Relaxed structures from a DFT study of S substituting for Al at the Σ3 (112)[1-10] symmetric tilt grain boundary in L12 Al3Sc

They can include metastable forms and reference structures, such as a clean host or a free molecule. Learned potentials proposed many of the starting structures, and made any amorphous part.

A slab (180 Al and 60 Sc atoms, net moment 1 μB), relaxed in r2SCAN with the first 40 atoms held:
240
Lattice="11.5587 7.0782 0 -11.5587 7.0782 0 0 0 37.88" pbc="T T F"
Sc -2.837 4.815 17.928
Sc 2.929 4.818 17.918
Sc -2.837 11.892 17.928
Sc 2.929 11.896 17.918
Al -5.735 4.847 17.97
Al 0.047 4.75 18.023
Al 5.824 4.847 17.97
Al 0.047 11.828 18.023
Al -9.948 7.14 18.99
Al -1.516 7.138 18.99
Al 1.611 7.14 18.99
Al 10.043 7.139 18.99
Al -7.164 7.185 18.992
Al -4.304 7.18 18.992
Al 4.395 7.185 18.992
Al 7.255 7.18 18.992
Sc 0.047 2.251 20.009
Sc 0.047 9.329 20.009
Al -7.126 4.617 20.231
Al -4.346 4.615 20.234
Al 4.433 4.617 20.231
Al 7.213 4.615 20.234
Al -1.445 4.704 20.295
Al 1.534 4.707 20.292
Al -1.445 11.782 20.295
Al 1.534 11.785 20.292
Sc -2.911 2.212 20.728
Sc 2.998 2.212 20.741
Al -5.736 9.197 20.747
Al 5.823 9.198 20.747
Sc -2.911 9.29 20.728
Sc 2.998 9.29 20.741
Al -7.139 6.947 21.748
Al 4.42 6.946 21.748
Al -10.132 7.026 21.709
Al -1.352 7.026 21.714
Al 1.427 7.026 21.709
Al 10.207 7.026 21.714
Al -4.331 6.947 21.751
Al 7.228 6.947 21.751
Al 9.027 7.088 6.473
Al -2.66 7.155 6.519
Al 2.772 7.189 6.519
Al 0.14 0.561 6.587
Al 5.64 7.172 6.649
Al -5.503 7.175 6.686
Al 1.643 2.594 7.138
Al -1.552 2.534 7.15
Al -7.144 9.403 7.221
Al -1.489 9.449 7.214
Al 7.313 9.359 7.189
Al 1.546 9.489 7.212
Al 4.258 9.485 7.225
Sc 0.039 5.2 7.262
Al -4.191 9.464 7.268
Sc -0.047 11.996 7.518
Al -5.781 4.751 7.94
Sc 3.041 4.808 8.028
Al 5.86 4.755 7.97
Sc 2.971 11.915 8.027
Sc -2.95 4.794 8.057
Sc -2.906 11.86 8.111
Al -10.026 7.221 8.823
Al -7.144 7.194 8.922
Al -1.404 7.186 8.925
Al 1.483 7.2 8.909
Al 7.295 7.18 8.919
Al 10.158 7.213 8.914
Al -4.205 7.206 9.019
Al 4.289 7.221 8.984
Al -2.849 2.446 9.725
Sc 0.059 2.523 9.688
Al 2.957 2.457 9.706
Al 2.916 9.541 9.737
Sc -5.71 9.544 9.829
Al -2.826 9.522 9.781
Sc 5.824 9.528 9.777
Sc 0.038 9.565 9.769
Al -7.188 4.834 10.549
Al -1.372 4.868 10.493
Al 1.473 4.878 10.49
Al -1.361 11.956 10.509
Al 1.454 11.96 10.475
Al -4.291 4.829 10.575
Al 4.376 4.845 10.574
Al 7.274 4.837 10.589
Al 0.058 0.15 11.383
Sc -8.617 7.207 11.419
Al -5.731 7.193 11.441
Al 0.048 7.217 11.435
Al 5.821 7.198 11.431
Sc -2.835 7.192 11.489
Sc 2.925 7.208 11.477
Sc 8.715 7.199 11.451
Al -1.387 2.486 12.244
Al 1.486 2.492 12.235
Al 7.277 9.549 12.276
Al -7.183 9.555 12.284
Al -4.285 9.552 12.307
Al -1.392 9.566 12.283
Al 1.492 9.577 12.266
Al 4.383 9.552 12.284
Sc -5.732 4.842 13.078
Al -2.83 4.819 13.079
Sc 0.048 4.849 13.058
Al 2.923 4.828 13.074
Sc 5.824 4.848 13.084
Al -2.832 11.913 13.087
Sc 0.051 11.934 13.057
Al 2.928 11.915 13.064
Al -10.07 7.217 13.925
Al -7.192 7.213 13.93
Al 4.372 7.218 13.943
Al 7.281 7.217 13.938
Al 10.169 7.219 13.934
Al -4.279 7.211 13.95
Al -1.39 7.212 13.958
Al 1.484 7.217 13.952
Sc -2.844 2.48 14.838
Al 0.045 2.479 14.794
Sc 2.936 2.483 14.829
Al -5.735 9.574 14.816
Al 0.046 9.562 14.815
Sc 2.94 9.565 14.842
Al 5.826 9.572 14.806
Sc -2.847 9.56 14.854
Al -7.183 4.872 15.544
Al 4.376 4.87 15.549
Al 1.479 11.934 15.549
Al -1.384 4.846 15.556
Al 1.476 4.849 15.552
Al -4.283 4.863 15.552
Al 7.275 4.871 15.554
Al -1.384 11.933 15.554
Sc -5.735 7.219 16.412
Sc 5.825 7.222 16.413
Sc 0.047 0.117 16.473
Al -8.611 7.218 16.452
Al -2.859 7.216 16.468
Sc 0.046 7.195 16.484
Al 2.949 7.22 16.462
Al 8.703 7.216 16.46
Al 1.543 2.396 17.448
Al -1.449 2.395 17.453
Al -1.451 9.473 17.459
Al 1.544 9.475 17.455
Al -7.156 9.506 17.558
Al -4.311 9.504 17.574
Al 4.404 9.507 17.561
Al 7.251 9.504 17.572
Al -2.857 4.577 22.624
Al 2.944 4.574 22.623
Al -2.857 11.655 22.624
Al 2.944 11.652 22.623
Sc -5.739 4.563 22.656
Sc 0.046 4.616 22.652
Sc 5.82 4.563 22.656
Sc 0.046 11.694 22.651
Al -1.382 2.222 23.288
Al 1.465 2.219 23.291
Al -4.29 9.28 23.35
Al -1.382 9.3 23.289
Al 1.465 9.298 23.291
Al -7.175 9.281 23.355
Al 4.383 9.28 23.356
Al 7.268 9.28 23.35
Sc -8.63 6.974 24.237
Al -5.73 6.965 24.233
Al 0.036 6.984 24.223
Sc 2.929 6.974 24.237
Al 5.828 6.965 24.233
Al 0.036 14.062 24.223
Sc -2.843 6.971 24.262
Sc 8.715 6.971 24.262
Al -7.177 4.609 25.11
Al -4.293 4.61 25.101
Al -1.399 4.611 25.089
Al 1.488 4.612 25.101
Al 4.381 4.61 25.11
Al 7.266 4.61 25.101
Al -1.399 11.689 25.089
Al 1.488 11.69 25.1
Al -2.841 2.234 25.895
Sc 0.035 2.249 25.86
Al 2.933 2.243 25.914
Sc -5.722 9.319 25.879
Al -2.841 9.312 25.895
Sc 0.035 9.327 25.861
Al 2.933 9.321 25.914
Sc 5.836 9.319 25.879
Al -10.111 6.967 26.728
Al -7.14 6.962 26.731
Al 1.448 6.967 26.728
Al 4.419 6.962 26.731
Al -4.289 6.958 26.797
Al -1.398 6.961 26.791
Al 7.269 6.958 26.797
Al 10.16 6.962 26.791
Sc -2.843 4.562 27.54
Sc -2.843 11.64 27.541
Al -5.717 4.585 27.649
Al 0.029 4.587 27.639
Sc 2.933 4.627 27.608
Al 5.842 4.585 27.649
Al 0.029 11.665 27.639
Sc 2.933 11.705 27.608
Al -1.379 2.226 28.45
Al 1.449 2.273 28.439
Al -1.379 9.304 28.45
Al -7.138 9.352 28.442
Al 1.449 9.351 28.439
Al 4.42 9.352 28.442
Al -4.305 9.302 28.455
Al 7.253 9.302 28.455
Al -8.625 7.113 28.991
Al 2.934 7.113 28.991
Al -2.843 6.847 29.329
Al 8.715 6.847 29.329
Sc -5.774 6.953 29.366
Sc 0.089 6.952 29.363
Sc 5.785 6.953 29.366
Sc 0.089 14.03 29.363
Al -7.057 4.49 30.185
Al -4.26 4.541 30.177
Al -1.426 4.541 30.179
Al 1.365 4.491 30.177
Al 4.502 4.489 30.185
Al 7.298 4.541 30.177
Al -1.426 11.62 30.18
Al 1.365 11.569 30.178
Sc -2.84 2.106 30.91
Sc 2.938 2.115 30.922
Al 0.013 2.338 30.922
Sc -2.84 9.185 30.91
Sc 2.938 9.193 30.922
Al -5.7 9.416 30.928
Al 0.013 9.417 30.922
Al 5.858 9.416 30.928
Al -8.632 6.217 31.403
Al 2.928 6.218 31.403
